Relaxed crystal structures

SrAl2Sb2O7 (R32), relaxed in r2SCAN:
{"group": "R32", "cell": {"a": 5.36, "c": 23.355}, "sites": [["Sr", "3a", 0, 0, 0], ["Al", "6c", 0, 0, 0.4263], ["Sb", "6c", 0, 0, 0.2214], ["O", "3b", 0, 0, 0.5], ["O", "18f", -0.0002, 0.613, 0.0672]]}

SrAl2Sb2O7 (R-3), relaxed in r2SCAN:
{"group": "R-3", "cell": {"a": 5.381, "c": 23.066}, "sites": [["Sr", "3a", 0, 0, 0], ["Al", "6c", 0, 0, 0.4254], ["Sb", "6c", 0, 0, 0.2221], ["O", "3b", 0, 0, 0.5], ["O", "18f", -0.0001, 0.6113, 0.0661]]}

Al4C3 (R-3m), relaxed in r2SCANh:
{"group": "R-3m", "cell": {"a": 3.332, "c": 24.904}, "sites": [["Al", "6c", 0, 0, 0.1301], ["Al", "6c", 0, 0, 0.2935], ["C", "3a", 0, 0, 0], ["C", "6c", 0, 0, 0.2168]]}

SrAl2As2O7 (R-3), relaxed in r2SCAN:
{"group": "R-3", "cell": {"a": 5.215, "c": 23.423}, "sites": [["Sr", "3a", 0, 0, 0], ["Al", "6c", 0, 0, 0.4277], ["As", "6c", 0, 0, 0.2289], ["O", "3b", 0, 0, 0.5], ["O", "18f", 0.4066, 0.0123, 0.0658]]}
